Relaxed point defects in Sc5S7 (C2/m)

Each is one defect in a periodic cell, named by the atoms that it adds and removes. Nearby atoms may have rearranged, and its site needn't be the most stable one. Unless it was free, the lattice is the bulk crystal's, which may come from another functional.

One interstitial Li atom (LiS42Sc30), relaxed in r2SCAN with the lattice free:
73
Lattice="0 -10.7521 0 -12.0648 0 0.0027 8.7576 26.8804 -10.7594" pbc="T T T"
Sc 2.754 17.976 -10.712
Sc 2.754 25.034 -10.712
S 4.509 16.129 -10.236
S -1.511 17.916 -10.219
S 4.529 19.721 -10.228
S -1.517 21.505 -10.221
S 4.529 23.288 -10.228
S -1.511 25.094 -10.219
Sc -0.183 12.543 -8.779
Sc 5.866 14.34 -8.789
Sc 5.866 17.918 -8.789
Sc -0.183 19.714 -8.779
Sc 5.867 21.505 -8.791
Sc -0.21 16.129 -8.714
S 1.668 10.753 -8.487
S -4.354 12.547 -8.47
S 1.658 14.341 -8.455
S -4.355 16.129 -8.476
S 1.658 17.916 -8.455
S -4.354 19.711 -8.47
S -1.348 7.174 -6.959
S 4.665 8.956 -6.989
S -1.349 10.753 -6.953
S 4.665 12.549 -6.989
S -1.348 14.331 -6.959
S 4.68 16.129 -6.962
Sc 2.917 10.753 -6.27
Sc -3.084 5.377 -6.238
Sc 2.938 7.163 -6.223
Sc -3.091 8.962 -6.23
Sc -3.091 12.543 -6.23
Sc 2.938 14.343 -6.223
S -4.645 3.597 -5.419
S 1.371 5.377 -5.401
S -4.645 7.157 -5.419
S 1.387 8.963 -5.388
S -4.661 10.753 -5.394
S 1.387 12.543 -5.388
Sc -6.219 1.85 -4.66
Sc -6.219 8.903 -4.66
Sc -0.18 3.579 -4.563
Sc -6.212 5.377 -4.565
Sc -0.18 7.175 -4.563
Sc -0.178 10.753 -4.562
S -7.951 0.001 -3.872
S -1.924 1.794 -3.829
S -7.952 3.582 -3.834
S -1.917 5.377 -3.838
S -7.952 7.172 -3.834
S -1.924 8.96 -3.829
S 1.08 -3.596 -2.317
S -4.956 -1.823 -2.331
Li -6.273 0.001 -2.3
S 1.096 0.001 -2.319
S -4.956 1.825 -2.331
S 1.08 3.597 -2.317
S -4.923 5.377 -2.329
Sc -9.116 -5.375 -1.991
Sc -3.061 -3.598 -2.001
Sc -9.164 -1.827 -1.99
Sc -3.046 0.001 -2.001
Sc -9.164 1.828 -1.99
Sc -3.061 3.599 -2.001
S -1.743 -8.958 -0.569
S -7.778 -7.167 -0.566
S -1.736 -5.375 -0.568
S -7.778 -3.584 -0.566
S -1.743 -1.793 -0.569
S -7.77 0.001 -0.56
Sc -12.042 -7.172 -0.008
Sc -6.006 -5.375 -0.033
Sc -12.042 -3.579 -0.008
Sc -12.046 0.001 -0.017
